Relaxed point defects in CaSbO3 (R3)

Each is one defect in a periodic cell, named by the atoms that it adds and removes. Nearby atoms may have rearranged, and its site needn't be the most stable one. Unless it was free, the lattice is the bulk crystal's, which may come from another functional.

Ca in place of one Sb atom (Ca13O36Sb11, charge +1), loosely relaxed in r2SCAN:
60
Lattice="-2.8174 8.1332 -5.2289 -5.6348 6.5066 5.2289 5.6348 6.5066 5.2289" pbc="T T T"
Sb -2.792 8.118 -5.076
Sb -2.8 11.4 -2.151
O -1.703 6.181 -1.622
O -1.608 9.939 -1.351
O 0.91 10.997 -1.32
O -4.595 11.007 -1.203
O -2.229 13.02 -1.034
Ca -2.793 8.044 -0.558
Ca -5.665 13.037 -0.621
Ca 0.069 3.27 -0.493
Ca -0.011 13.005 -0.269
Sb -0.066 9.716 0.03
Sb -2.801 4.856 0.123
Sb -2.916 14.618 0.124
Sb -5.558 9.808 0.195
O -1.081 4.729 0.952
O -1.048 8.326 0.977
O 1.616 9.537 0.954
O -0.713 11.233 1.023
O -3.416 6.461 1.069
O -3.865 9.504 1.095
O 1.87 13.254 1.096
O -0.576 1.527 1.183
O -6.153 11.495 1.234
O -4.09 13.296 1.247
O -6.658 14.237 1.223
O -1.294 14.407 1.199
Ca 0.043 6.489 1.918
Ca -5.686 16.325 1.885
Ca 2.801 11.31 1.953
Ca -2.785 11.416 1.959
Ca 0.007 16.238 1.984
Sb -5.63 13.03 2.664
Ca -2.75 8.156 2.809
Sb 2.806 8.089 3.138
Sb 0.008 13.041 3.098
Sb -2.857 17.888 3.082
O -4.51 11.722 3.612
O -5.076 14.691 3.648
O -1.454 6.573 3.909
O -2.163 10.129 3.884
O 1.016 7.719 4.032
O 3.401 9.879 3.982
O 1.324 11.643 3.991
O -1.791 12.785 3.968
O 0.56 14.811 3.979
O 3.987 6.742 4.091
O -4.654 7.623 4.078
O -1.531 16.656 4.135
Ca -2.825 14.686 4.8
Ca -0.003 9.756 4.862
Sb -2.727 11.427 5.266
O -3.522 12.939 6.149
O -0.771 8.057 6.246
O -3.807 10.095 6.188
O 1.857 10.023 6.349
O -1.085 11.274 6.307
O -0.978 15.018 6.376
Ca 0.025 13.065 7.248
O 0.533 11.494 9.2

Ca in place of one Sb atom (Ca13O36Sb11, charge -1), loosely relaxed in r2SCAN:
60
Lattice="-2.8174 8.1332 -5.2289 -5.6348 6.5066 5.2289 5.6348 6.5066 5.2289" pbc="T T T"
Sb -2.82 8.175 -5.193
Sb -2.789 11.384 -2.185
O -1.832 6.134 -1.286
O -1.572 9.955 -1.3
O 0.967 11.005 -1.267
O -4.618 11.018 -1.243
Ca 0.03 3.235 -0.406
Ca -2.809 8.123 -0.445
Ca -5.633 13.045 -0.4
Ca 0.019 12.989 -0.321
Sb -2.845 14.6 0.037
Sb -2.804 4.902 0.123
Sb -0.03 9.743 0.114
Sb -5.588 9.767 0.115
O -0.755 1.541 1.023
O -1.106 4.72 1.034
O -0.73 11.28 1.049
O -3.791 13.224 1.04
O 1.898 13.269 1.018
O -6.768 14.52 0.991
O -1.164 14.486 1.028
O -3.446 6.477 1.097
O -1.05 8.385 1.089
O -3.904 9.526 1.084
O 1.648 9.617 1.074
O -6.299 11.292 1.084
Ca -5.621 16.269 1.929
Ca 0.023 6.491 1.967
Ca -2.812 11.384 1.987
Ca 2.825 11.396 1.977
Ca -0.021 16.272 1.958
Ca -2.802 8.129 2.89
Sb -5.622 13.024 3.043
Sb 2.83 8.119 3.084
Sb -0.008 13.037 3.077
Sb -2.831 17.881 3.059
O 0.709 4.959 3.935
O -1.45 6.569 3.871
O -4.826 7.732 3.878
O 1.015 7.775 3.933
O -2.158 10.081 3.902
O -4.416 11.634 3.916
O 0.623 14.807 3.929
O 3.964 6.658 3.95
O 3.404 9.916 3.972
O 1.237 11.649 4.001
O -1.823 12.775 3.955
O -5.04 14.779 3.996
O -1.553 16.51 3.972
Ca -0.022 9.75 4.846
Ca -2.813 14.679 4.9
Sb -2.777 11.377 5.282
O -0.729 8.011 6.212
O -3.779 10.009 6.248
O -3.511 12.907 6.235
O -0.938 14.885 6.248
O 1.836 10.048 6.308
O -1.112 11.247 6.282
Ca 0.01 13.019 7.202
O 0.592 11.493 9.145

Ca in place of one O atom (Ca13O35Sb12, charge +2), loosely relaxed in r2SCAN:
60
Lattice="-2.8174 8.1332 -5.2289 -5.6348 6.5066 5.2289 5.6348 6.5066 5.2289" pbc="T T T"
Sb -2.87 11.338 -2.084
O -1.719 9.992 -1.174
O -4.648 10.982 -1.199
O -2.276 13.095 -1.189
O -1.787 6.204 -1.02
Ca -5.597 13.017 -0.408
Ca -0.043 3.216 -0.134
Ca -2.716 8.179 -0.117
Ca -0.158 13.131 -0.146
Sb 0.074 9.974 0.131
Sb 2.823 14.532 0.051
O -6.557 11.236 0.838
O 1.918 12.968 0.863
O -1.254 14.727 0.968
O -0.733 1.348 1.08
O -3.608 6.354 1.135
O -3.863 13.507 1.09
O -6.821 14.335 1.095
O -0.743 8.548 1.197
O -4.05 9.657 1.218
O -1.34 4.588 1.258
O 1.806 9.743 1.285
O -0.717 11.303 1.448
Ca -0.006 6.407 1.876
Ca -2.946 11.527 1.97
Ca -5.82 16.048 2.014
Ca 0.045 16.225 2.083
Ca 2.977 11.48 2.343
Sb 2.886 8.065 3.018
Sb -2.972 8.158 3.089
Sb -5.641 12.957 3.157
Sb 0 13.101 3.188
Ca -0.04 9.752 3.25
O 0.928 7.684 3.719
O -2.309 9.959 3.844
O -1.62 6.744 3.875
O 1.206 11.644 3.936
O -5.014 14.659 3.887
O -1.46 16.14 3.922
O 4.019 6.584 3.961
O -4.703 7.875 4.045
O -1.83 12.631 4.006
O 3.365 9.944 4.115
O -4.446 11.634 4.195
O 0.805 14.697 4.161
Ca -2.773 17.806 4.746
Ca -2.853 14.546 4.911
Sb -0.064 6.6 5.179
Sb -2.77 11.324 5.322
Sb 2.719 11.363 5.411
Sb -0.029 16.157 5.35
O -0.883 8.275 5.925
O -0.913 11.197 6.074
O 1.64 9.869 6.272
O -3.595 9.938 6.361
O -3.333 12.839 6.448
O -1.021 14.83 6.379
Sb -0.142 9.688 7.056
Ca -0.02 13.026 7.291
O 0.715 11.662 9.104

Ca in place of one O atom (Ca13O35Sb12, charge +4), loosely relaxed in r2SCAN:
60
Lattice="-2.8174 8.1332 -5.2289 -5.6348 6.5066 5.2289 5.6348 6.5066 5.2289" pbc="T T T"
Sb -2.686 11.255 -1.942
O -1.854 5.881 -1.294
O -1.479 9.886 -1.158
O -1.725 12.824 -1.246
Ca -2.792 7.992 -0.526
O -4.152 10.957 -0.531
Ca -0.159 3.079 -0.28
Ca -5.466 12.917 -0.341
Ca 0.135 13.158 0.227
Sb -2.894 14.721 0.18
Sb -0.002 9.646 0.33
Sb -5.535 9.788 0.337
O 2.294 12.787 0.696
O -0.833 1.124 0.828
O -0.973 8.123 0.86
O -6.67 14.43 0.892
O -3.505 6.46 1.031
O -1.184 14.736 1.057
O -1.408 4.375 1.18
O -0.573 11.218 1.229
O -3.76 13.358 1.294
O -3.937 9.198 1.41
O 1.602 9.341 1.545
O -6.074 11.439 1.467
Ca -2.846 11.343 1.722
Ca -0.257 6.292 1.934
Ca -5.641 16.126 1.928
Ca 0.134 16.377 1.911
Ca 2.887 11.215 2.054
Ca 2.822 5.046 2.51
Sb -2.998 8.127 2.948
Sb 2.463 8.201 3.014
Sb -5.686 12.804 2.964
Sb -2.479 18.118 3.015
Sb -0.021 13.049 3.222
O -2.293 9.973 3.7
O -4.543 11.347 3.71
O -1.926 12.748 3.748
O 4.301 6.027 3.76
O -4.8 7.835 3.786
O 0.725 7.802 3.848
O -1.278 6.204 3.951
O -1.182 16.89 4.035
O 3.056 9.761 4.129
O 1.089 11.623 4.082
O -4.467 16.107 4.062
O 0.485 14.758 4.243
Ca -2.769 14.768 4.747
Ca -0.193 9.765 4.773
Sb -2.952 11.377 4.95
Sb -2.669 20.915 5.08
Sb 2.651 11.324 5.41
O -1.298 11.412 6.047
O -3.716 12.877 5.977
O -0.836 8.148 6.199
O -3.769 10.051 6.212
O -1.226 15.224 6.432
O 1.503 10.037 6.526
Ca -0.059 13.196 7.049
O 1.152 11.675 8.83

Ca in place of one O atom (Ca13O35Sb12, charge +3, atomic moments summing to 0.8 μB), loosely relaxed in r2SCAN:
60
Lattice="-2.8174 8.1332 -5.2289 -5.6348 6.5066 5.2289 5.6348 6.5066 5.2289" pbc="T T T"
Sb -2.883 11.332 -2.087
O -1.635 10.035 -1.158
O -4.641 10.965 -1.181
O -2.295 13.089 -1.228
O -1.771 6.181 -1.015
Ca -5.596 13.024 -0.422
Ca -0.032 3.216 -0.183
Ca -0.166 13.138 -0.199
Ca -2.726 8.164 -0.12
Sb 2.824 14.546 0.036
Sb 0.044 9.913 0.181
O 1.888 12.984 0.82
O -6.561 11.254 0.855
O -1.254 14.7 0.966
O -0.728 1.355 1.072
O -3.556 6.329 1.148
O -3.866 13.514 1.086
O -6.834 14.319 1.095
O -0.777 8.512 1.245
O -4.061 9.643 1.24
O -1.331 4.502 1.27
O 1.825 9.658 1.274
O -0.702 11.283 1.464
Ca -0.008 6.378 1.879
Ca -2.948 11.531 1.979
Ca -5.837 16.064 1.966
Ca 0.044 16.215 2.078
Ca 2.965 11.52 2.338
Sb 2.89 8.091 2.934
Sb -2.965 8.165 3.084
Sb -5.636 12.993 3.162
Sb 0.006 13.087 3.194
Ca -0.07 9.732 3.346
O 0.978 7.673 3.693
O 3.995 6.668 3.888
O -1.595 6.753 3.858
O -2.341 9.967 3.869
O 1.216 11.627 3.943
O -5.039 14.72 3.905
O -1.45 16.142 3.945
O -1.815 12.629 4.014
O -4.686 7.867 4.053
O 3.375 9.917 4.069
O -4.438 11.695 4.222
O 0.764 14.652 4.241
Ca -2.767 17.813 4.746
Ca -2.854 14.543 4.853
Sb -0.058 6.597 5.172
Sb -2.771 11.349 5.343
Sb 2.732 11.332 5.409
Sb -0.042 16.164 5.385
O -0.873 8.293 5.883
O -0.912 11.2 6.079
O 1.639 9.847 6.251
O -3.635 9.996 6.398
O -3.304 12.896 6.475
O -1.075 14.855 6.455
Sb -0.138 9.684 7.047
Ca 0.014 13.031 7.268
O 0.687 11.67 9.086

Sb in place of one Ca atom (Ca11O36Sb13, charge +1), loosely relaxed in r2SCAN:
60
Lattice="-2.8174 8.1332 -5.2289 -5.6348 6.5066 5.2289 5.6348 6.5066 5.2289" pbc="T T T"
Sb -2.818 8.115 -5.109
Sb -2.832 11.433 -2.197
O -1.747 5.993 -1.344
O -1.493 10.162 -1.319
O -4.678 11.001 -1.278
O 1.036 11.061 -1.239
Sb -2.82 8.126 -0.395
Ca -0.01 13.004 -0.379
Ca -0.019 3.256 -0.345
Ca -5.617 12.991 -0.344
Sb -2.793 4.859 0.02
Sb 0.014 9.785 0.04
Sb -2.802 14.635 0.111
O -3.47 6.57 0.814
O -1.152 8.357 0.826
O -3.857 9.438 0.856
O -0.735 1.515 1.044
O 2.044 6.425 0.973
O -3.745 13.214 1.036
O 1.864 13.193 1.01
O -6.756 14.476 1.044
O -1.108 14.476 1.042
O -1.16 4.768 1.056
O 1.61 9.507 1.09
O -6.21 11.265 1.135
O -0.702 11.255 1.082
Ca -2.821 11.323 1.948
Ca 2.836 11.323 1.932
Ca -0.02 6.547 1.954
Ca -5.629 16.272 1.958
Ca -0.019 16.295 1.957
Sb -5.58 12.996 3.025
Sb -0.028 12.972 3.015
Sb 2.809 8.085 3.072
Sb -2.816 17.949 3.065
Sb -2.821 8.119 3.19
O 0.594 5.068 3.908
O 4.08 6.693 3.933
O -4.379 11.532 3.889
O 1.268 11.569 3.911
O -1.87 12.611 3.889
O -5.024 14.829 3.925
O 0.378 14.782 3.914
O -1.603 6.711 3.999
O -4.653 7.8 3.992
O 0.947 7.78 3.958
O 3.41 9.828 3.972
O -2.195 9.865 4.001
O -1.641 16.573 4.023
Ca -2.809 14.633 4.836
Ca 0.01 9.776 4.906
Sb -2.835 11.39 5.312
Sb -0.029 16.256 5.288
O -0.687 8.03 6.294
O -3.806 10.023 6.288
O 1.834 10.123 6.323
O -1.145 11.297 6.256
O -0.981 14.918 6.317
Ca 0.018 13.043 7.193
O 0.653 11.576 9.161

Sb in place of one Ca atom (Ca11O36Sb13, charge +3), loosely relaxed in r2SCAN:
60
Lattice="-2.8174 8.1332 -5.2289 -5.6348 6.5066 5.2289 5.6348 6.5066 5.2289" pbc="T T T"
Sb -2.822 11.436 -2.198
O -1.432 10.128 -1.353
O -4.66 11.011 -1.325
O -1.684 5.815 -1.205
Ca -0.007 12.945 -0.505
Sb -2.785 8.123 -0.362
Ca -5.63 13.001 -0.427
Ca -0.066 3.305 -0.306
Sb 0.049 9.768 -0.024
Sb 2.766 14.618 0.061
Sb -2.765 14.68 0.216
O -1.135 8.365 0.832
O -3.845 9.449 0.802
O -3.492 6.619 0.894
O 1.827 13.175 0.924
O -6.8 14.411 0.922
O -0.699 1.51 1.033
O 1.65 9.532 0.997
O -6.222 11.274 1.026
O -0.659 11.254 1.006
O -1.054 14.431 1.055
O -3.785 13.362 1.196
O -1.313 4.687 1.3
Ca -2.791 11.364 1.944
Ca 2.857 11.356 1.877
Ca -5.649 16.192 1.903
Ca 0.011 16.31 1.891
Ca 0.008 6.523 1.974
Sb -2.818 17.942 2.716
Sb 0.015 12.99 3.009
Sb 2.796 8.122 3.117
Sb -5.597 12.956 3.069
Sb -2.85 8.136 3.241
O -1.684 16.637 3.702
O -4.513 17.563 3.667
O 0.361 14.823 3.821
O 4.036 6.703 3.893
O -4.726 7.801 3.923
O -5.019 14.771 3.911
O 0.482 5.08 3.978
O 0.956 7.752 3.99
O -2.215 9.89 4.034
O -4.323 11.618 3.971
O 1.287 11.605 3.979
O -1.689 12.528 4.108
O -1.617 6.913 4.277
O 3.245 9.708 4.323
Ca 0.014 9.783 4.692
Ca -2.786 14.639 4.76
Sb -0.026 16.287 5.188
Sb -2.788 11.346 5.411
Sb 2.76 11.379 5.39
O -1.003 14.972 6.205
O -3.823 9.996 6.304
O -3.426 12.909 6.354
O -0.466 8.269 6.518
O 1.542 10.165 6.525
O -1.051 11.003 6.497
Ca -0.048 13.094 7.151
O 0.589 11.468 8.878

Sb in place of one Ca atom (Ca11O36Sb13, charge -1), loosely relaxed in r2SCAN:
60
Lattice="-2.8174 8.1332 -5.2289 -5.6348 6.5066 5.2289 5.6348 6.5066 5.2289" pbc="T T T"
Sb -2.877 8.137 -5.048
Sb -2.916 11.572 -2.26
O -4.814 11.137 -1.499
O -1.306 6.125 -1.448
O -1.398 9.384 -1.394
O 0.824 11 -1.296
Sb -2.609 8.094 -0.513
Ca -0.119 3.322 -0.441
Ca -5.697 13.023 -0.422
Ca -0.034 12.96 -0.293
Sb -5.553 9.803 -0.073
Sb 0.075 9.686 0.023
Sb -2.917 5.02 0.544
O -3.663 9.602 0.515
O -3.612 13.064 0.634
O -1.148 14.63 0.831
O -1.133 8.26 0.911
O -0.851 11.136 0.87
O -6.77 14.483 0.993
O -0.707 1.598 1.098
O -6.112 11.263 1.076
O 1.628 9.631 1.202
O 1.859 13.236 1.162
O -1.007 4.494 1.52
O -3.612 6.405 1.863
Ca 0.067 6.556 1.872
Ca -2.805 11.285 1.91
Ca -5.69 16.316 1.894
Ca -0.042 16.279 1.88
Ca 2.961 11.438 2.211
Sb -2.989 7.992 3.032
Sb -0.102 13.028 3.042
Sb -5.273 13.113 2.959
Sb -2.857 17.885 3.039
Sb 2.755 8.086 3.103
O 0.709 5.254 3.682
O 0.441 14.875 3.73
O -1.658 6.685 3.798
O 0.853 7.92 3.808
O -4.345 11.489 3.819
O -2.039 10.092 3.927
O -4.796 7.75 3.997
O 3.29 9.716 4.002
O -1.887 12.797 3.979
O -1.63 16.546 4.013
O -2.337 19.598 3.998
O 3.973 6.687 4.09
O 1.063 11.81 4.078
O -4.715 14.74 4.122
Ca 0 9.842 4.857
Sb -0.019 6.528 5.137
Ca -2.665 14.679 5.08
Sb -2.811 11.345 5.239
O -0.82 7.983 6.115
O -3.87 9.979 6.154
O -3.573 12.853 6.16
O -0.7 14.936 6.267
O -1.204 11.226 6.356
O 1.645 10.096 6.58
Ca -0.242 13.002 7.354

Sb in place of one Ca atom (Ca11O36Sb13, charge -3), loosely relaxed in r2SCAN:
60
Lattice="-2.8174 8.1332 -5.2289 -5.6348 6.5066 5.2289 5.6348 6.5066 5.2289" pbc="T T T"
Sb -2.767 8.203 -4.766
O -3.519 9.774 -3.622
Sb -2.82 11.366 -2.434
O -1.481 9.937 -1.47
O -4.525 11.172 -1.495
O -1.8 5.91 -1.373
O 0.967 11.537 -1.118
Sb -2.618 8.107 -0.453
Ca -5.738 12.833 -0.432
Sb 0.117 9.914 -0.162
Ca -0.061 13.266 -0.172
Sb -2.751 4.804 0.034
Sb -2.955 14.573 0.053
O -0.751 8.134 0.318
Sb -5.673 9.699 0.449
O 1.788 6.248 0.727
O -1.03 4.534 0.886
O -3.15 6.536 0.93
O -0.781 11.243 0.891
O -3.106 9.262 1.112
O 1.566 9.694 1.093
O -3.91 13.166 1.086
O -1.348 14.597 1.246
O 1.76 13.37 1.325
O -6.701 14.218 1.39
O -6.292 11.529 1.573
Ca -2.762 11.381 1.843
Ca -5.649 16.175 1.842
Ca -0.1 6.387 1.944
Ca 2.693 11.413 2.019
Ca -0.124 16.334 2.227
Sb -2.424 8.226 2.883
Sb -5.586 12.83 2.935
Sb 2.576 8.075 3.014
Sb -0.173 12.977 3.117
Sb -2.937 17.769 3.21
O -4.259 7.998 3.382
O -4.411 11.211 3.616
O -4.418 15.546 3.691
O -1.99 10.06 3.777
O -2.072 12.709 3.849
O 3.8 6.867 3.939
O 3.292 9.768 3.925
O 0.738 5.21 4.013
O -1.665 6.348 3.961
O 0.811 7.885 4.017
O 0.004 14.679 4.044
O 1.218 11.634 4.061
Ca -5.637 9.484 4.531
O -1.681 16.764 4.492
Ca 0.003 9.811 5.032
Ca -2.801 14.629 4.998
Sb -2.913 11.296 5.115
O -3.776 9.761 5.916
O -0.926 8.018 6.03
O -1.275 11.373 6.196
O 1.868 10.123 6.385
O -1.089 14.881 6.677
Ca -0.011 12.959 7.465
O 0.585 11.359 9.068

Sb in place of one O atom (Ca12O35Sb13, charge +3), loosely relaxed in r2SCAN:
60
Lattice="-2.8174 8.1332 -5.2289 -5.6348 6.5066 5.2289 5.6348 6.5066 5.2289" pbc="T T T"
O -3.475 9.477 -4.107
Sb -2.815 11.369 -2.076
O -4.61 11.023 -1.186
O -2.217 13.106 -1.166
O -1.665 10.048 -1.107
O -1.811 6.196 -0.992
Ca -5.467 13.067 -0.408
Ca -0.056 3.19 -0.155
Ca -2.759 8.181 -0.156
Ca -0.08 13.089 -0.127
Sb -8.41 14.532 0.065
Sb 0.024 9.871 0.278
O -6.679 11.278 0.707
O 2.078 12.905 0.916
O -6.75 14.354 1.031
O -1.189 14.742 0.955
O -3.803 13.527 1.117
O -3.663 6.391 1.168
O -4.081 9.698 1.203
O -1.38 4.541 1.284
O -0.89 8.489 1.297
O -0.669 11.286 1.541
O 1.76 9.467 1.738
Ca -0.016 6.394 1.883
Ca -2.928 11.526 1.981
Ca -5.816 16.056 2.023
Ca 0.096 16.316 1.979
Ca 2.932 11.421 2.399
Sb 2.778 8.191 2.998
Sb -2.952 8.133 3.067
Sb -5.685 12.901 3.132
Sb -0.017 13.095 3.134
Ca -0.089 9.771 3.432
O 0.92 7.716 3.727
O -1.562 6.738 3.848
O -2.36 9.973 3.848
O -1.441 16.345 3.818
O -5.071 14.588 3.85
O 4.195 6.315 4.019
O -4.711 7.781 4.007
O 1.19 11.691 3.969
O -1.851 12.674 3.956
O 3.324 9.935 4.145
O -4.484 11.598 4.142
O 0.769 14.766 4.061
Sb -2.645 17.888 4.658
Ca -2.898 14.589 4.828
Sb -0.011 6.606 5.185
Sb -2.82 11.355 5.293
Sb 0.017 16.185 5.268
Sb 2.688 11.398 5.444
O -0.894 8.286 5.868
O -0.944 11.25 6.007
O 1.582 9.888 6.207
O -1.071 14.925 6.236
O -3.387 12.896 6.35
O -3.61 9.963 6.363
Sb -0.196 9.731 6.974
Ca -0.147 13.114 7.279
O 0.87 11.451 9.116

Sb in place of one O atom (Ca12O35Sb13, charge +5), loosely relaxed in r2SCAN:
60
Lattice="-2.8174 8.1332 -5.2289 -5.6348 6.5066 5.2289 5.6348 6.5066 5.2289" pbc="T T T"
O -3.523 9.457 -4.079
Sb -2.805 11.331 -1.973
O -1.784 5.999 -1.11
O -1.596 9.922 -1.121
O -4.574 10.946 -1.026
O -2.247 12.982 -0.97
Ca -5.652 12.967 -0.513
Ca -2.817 8.022 -0.293
Ca -0.055 3.227 -0.25
Ca -0.189 13.248 0.043
Sb -8.401 14.602 0.034
Sb -2.964 14.669 0.051
Sb -0.03 9.721 0.17
Sb -5.574 9.82 0.399
O 2.092 12.902 0.842
O 1.784 9.974 0.963
O -6.758 14.332 0.976
O -3.648 6.311 1.071
O -0.652 11.241 1.197
O -3.994 13.446 1.199
O -1.423 14.758 1.236
O -1.37 4.447 1.288
O -0.747 8.337 1.262
O -3.873 9.464 1.255
O -6.022 11.484 1.498
Ca 0.048 6.256 1.93
Ca -2.861 11.463 1.884
Ca -5.847 16.121 1.899
Ca 0.087 16.325 2.13
Ca 3.026 11.301 2.315
Sb -5.555 12.925 2.938
Sb -2.941 8.095 3.024
Sb 2.849 8.016 3.129
Sb 0.027 13.084 3.204
Ca -0.041 9.639 3.493
O -2.283 9.944 3.753
O -1.57 6.588 3.866
O 0.98 7.54 3.86
O -4.399 11.536 3.852
O 1.215 11.591 3.914
O -1.785 12.652 3.912
O -4.716 15.506 3.875
O 3.992 6.612 4.03
O -4.746 7.802 3.95
O 3.357 9.773 4.087
O 0.43 14.819 4.198
O -1.59 16.923 4.481
Sb -3.289 18.032 4.527
Ca -2.729 14.689 4.896
Sb -2.815 11.323 5.175
Sb 2.749 11.312 5.371
O -0.979 8.3 5.753
O -0.968 11.165 6.016
O 1.652 9.791 6.081
O -3.719 9.994 6.234
O -3.395 12.863 6.19
O -1.054 15.077 6.569
Sb -0.11 9.635 6.884
Ca -0.092 13.045 7.196
O 0.591 11.555 9.089

Sb in place of one O atom (Ca12O35Sb13, charge -1), loosely relaxed in r2SCAN:
60
Lattice="-2.8174 8.1332 -5.2289 -5.6348 6.5066 5.2289 5.6348 6.5066 5.2289" pbc="T T T"
Sb -3.844 8.808 -3.31
Sb -2.822 11.272 -2.074
O -1.802 6.05 -1.306
O 0.655 11.101 -1.323
O -2.2 13.106 -1.11
O -4.531 10.925 -0.987
O -1.727 10.044 -0.923
Ca 0.008 3.404 -0.467
Ca -5.477 12.971 -0.514
Ca -2.788 8.084 -0.4
Ca -0.002 13.13 -0.248
Sb -2.793 4.869 0.08
Sb -0.002 9.814 0.14
O 2.383 12.609 0.115
Sb -2.861 14.572 0.142
Sb -5.633 9.748 0.327
O -6.453 14.608 0.698
O -3.436 6.443 0.99
O 1.734 9.683 0.968
O -1.128 4.696 1.062
O -0.92 8.391 1.114
O -0.556 11.349 1.228
O -3.921 13.264 1.152
O -3.93 9.458 1.311
O -6.174 11.378 1.251
O -1.335 14.21 1.311
Ca -2.757 11.447 1.893
Ca -5.494 16.341 1.911
Ca 0.02 6.451 2.041
Ca 2.877 11.326 2.011
Ca -1.01 16.338 1.977
Sb -2.849 8.206 2.917
Sb -5.608 13.076 2.938
Sb 2.888 8.08 3.037
Sb 0.009 13.009 3.101
Sb -2.973 18.17 3.606
O 4.129 6.618 3.709
O -4.733 8.046 3.766
O -2.206 9.957 3.805
O -4.4 11.657 3.818
O 1.27 11.552 3.919
O -1.882 12.691 3.923
O -5.033 14.907 3.944
O -1.444 6.734 3.963
O 3.464 9.836 3.966
O 1.146 7.671 4.206
O -1.581 16.609 4.238
O 0.406 14.569 4.484
Ca -0.006 9.72 4.796
Ca -2.845 14.658 4.891
Sb -5.328 6.51 4.958
Sb -2.826 11.386 5.232
O -3.787 9.962 6.123
O 1.738 10.13 6.241
O -1.147 11.192 6.16
O -3.552 12.89 6.218
O -0.512 8.042 6.399
O -1.152 15.043 6.595
Ca 0.029 13.012 6.887
O 1.034 11.882 8.733

Sb in place of one O atom (Ca12O35Sb13, charge +2, atomic moments summing to 0.6 μB), loosely relaxed in r2SCAN:
60
Lattice="-2.8174 8.1332 -5.2289 -5.6348 6.5066 5.2289 5.6348 6.5066 5.2289" pbc="T T T"
Sb -2.799 11.388 -2.27
O -1.639 10.011 -1.342
O -4.474 10.992 -1.238
O -2.011 5.974 -1.135
O -2.168 13.012 -1.048
Ca -2.702 8.084 -0.837
Ca -5.607 12.954 -0.588
Ca -0.155 3.415 -0.41
Ca -0.017 12.934 -0.108
Sb 2.778 14.625 0.029
Sb -5.487 9.792 0.059
Sb -2.829 14.592 0.145
Sb 0.079 9.743 0.737
O -6.715 14.443 0.803
O 2.056 13.041 0.929
O -3.7 9.443 1.026
O -3.655 6.654 1.092
O -5.968 11.333 1.147
O -0.69 1.461 1.157
O -1.207 14.419 1.186
O -1.386 4.716 1.298
O -1.148 8.219 1.27
O -3.923 13.28 1.252
O -0.631 11.302 1.646
O 1.763 9.489 1.715
Ca 0.018 16.229 1.966
Ca 0.08 6.327 2.11
Ca -2.841 11.396 2.078
Ca 3.118 11.419 2.103
Sb -2.958 8.066 2.346
Sb -5.379 13.183 2.728
Sb -2.608 18.079 2.863
Sb -5.357 16.634 2.993
Sb 2.798 8.126 3.2
Sb 0.017 13.01 3.158
O -4.648 14.868 3.67
O -4.352 11.813 3.829
O -4.971 7.878 3.941
O -1.43 16.711 3.95
O -1.465 6.597 4.041
O 1.011 7.704 3.965
O -2.192 10.111 3.977
O -1.762 12.851 4.045
O 0.671 14.87 3.962
O 3.936 6.471 4.109
O 1.059 11.646 4.238
O 3.142 9.802 4.329
Ca -0.043 9.732 4.732
Ca -2.719 14.799 4.936
Ca -2.903 8.206 5.279
Sb -2.782 11.506 5.292
Sb 2.669 11.457 5.456
O -3.927 10.179 6.128
O -0.692 8.08 6.221
O -3.459 13.042 6.287
O -0.91 15.064 6.28
O -1.144 11.17 6.355
O 1.59 10.113 6.608
Ca -0.295 13.112 7.262
O 0.762 11.657 8.893

Sb in place of one O atom (Ca12O35Sb13, charge +4, atomic moments summing to 0.8 μB), loosely relaxed in r2SCAN:
60
Lattice="-2.8174 8.1332 -5.2289 -5.6348 6.5066 5.2289 5.6348 6.5066 5.2289" pbc="T T T"
O -3.502 9.501 -4.111
Sb -2.835 11.351 -2.077
O -4.651 11.03 -1.206
O -2.262 13.099 -1.219
O -1.528 10.112 -1.103
O -1.794 6.188 -1.012
Ca -5.518 13.083 -0.429
Ca -0.032 3.198 -0.197
Ca -2.767 8.187 -0.177
Ca -0.124 13.057 -0.175
Sb 2.834 14.571 0.056
Sb 0.041 9.785 0.336
O -6.743 11.308 0.7
O 2.034 12.916 0.84
O -6.785 14.362 1.03
O -1.212 14.67 0.976
O -3.842 13.523 1.102
O -3.593 6.374 1.179
O -4.076 9.737 1.174
O -1.322 4.512 1.292
O -0.931 8.442 1.328
O -0.632 11.255 1.519
O 1.707 9.429 1.608
Ca 0.014 6.372 1.892
Ca -2.912 11.539 1.985
Ca -5.819 16.073 1.992
Ca 0.073 16.266 1.994
Ca 2.906 11.414 2.386
Sb 2.836 8.108 3.015
Sb -2.939 8.138 3.056
Sb -5.666 12.967 3.169
Sb -0.003 13.082 3.151
Ca -0.065 9.744 3.504
O 0.972 7.679 3.744
O -1.567 6.758 3.842
O -1.49 16.358 3.846
O -2.353 9.975 3.859
O -5.061 14.674 3.93
O 4.093 6.476 3.994
O -4.722 7.764 3.988
O 1.208 11.676 3.985
O -1.828 12.669 3.968
O 3.347 9.919 4.126
O 0.729 14.767 4.086
O -4.467 11.659 4.166
Sb -2.717 17.89 4.667
Ca -2.858 14.578 4.853
Sb -0.021 6.586 5.186
Sb -2.803 11.356 5.306
Sb -0.008 16.216 5.285
Sb 2.737 11.379 5.445
O -0.871 8.289 5.85
O -0.924 11.227 6.014
O 1.623 9.87 6.2
O -1.059 14.946 6.291
O -3.639 9.989 6.378
O -3.319 12.895 6.406
Sb -0.153 9.713 6.982
Ca -0.085 13.102 7.233
O 0.761 11.474 9.103
